Relaxed surfaces of VPdAu (Imm2)

Miller indices refer to the conventional cell with roughly a = 2.7 Å, b = 3.9 Å, c = 8.4 Å. A slab's termination, or an adsorbate's site, needn't be the most stable one. Unless it was free, the lattice is the bulk crystal's, which may come from another functional.

A (110) slab (7 Au, 7 Pd and 7 V atoms), relaxed in LDA:
21
Lattice="4.6874 0 0 -2.3437 4.0937 0 0 0 27.9241" pbc="T T F"
Au 2.363 1.385 7.168
Pd 0.017 2.763 7.312
V 4.608 0.003 7.465
V 3.205 0.014 9.349
Au 0.832 1.373 9.526
Pd -1.54 2.795 9.524
Au 3.786 1.357 11.724
Pd 1.444 2.793 11.738
V -0.932 4.084 11.779
V 4.532 0.002 13.962
Au 2.188 1.368 13.962
Pd -0.156 2.798 13.962
V 0.62 4.084 16.145
Au 0.59 1.357 16.2
Pd 2.932 2.793 16.186
Au 3.544 1.373 18.398
Pd 1.228 2.795 18.4
V 1.171 0.014 18.575
V 4.455 0.003 20.459
Pd -0.329 2.763 20.613
Au 2.013 1.385 20.756

A (101) slab (6 Au, 6 Pd and 6 V atoms), relaxed in LDA with the first 8 atoms held:
18
Lattice="3.7953 0 0 -1.8977 4.3186 0 0 0 29.3155" pbc="T T F"
V 1.898 2.566 11.605
Pd 0 0.897 12.495
Au 0 3.422 13.344
V 1.898 1.69 14.213
Pd 0 0.021 15.103
Au 0 2.546 15.951
V 1.898 0.814 16.82
Pd 1.898 3.463 17.711
Pd 0 2.69 7.406
Au 1.898 0.888 8.085
V 1.898 3.434 8.972
Pd 0 1.767 9.913
Au 0 4.298 10.733
Au 0 1.659 18.572
V 0 4.232 19.513
Pd 1.898 2.512 20.366
Au 0 0.838 21.326
V 0 3.488 21.612
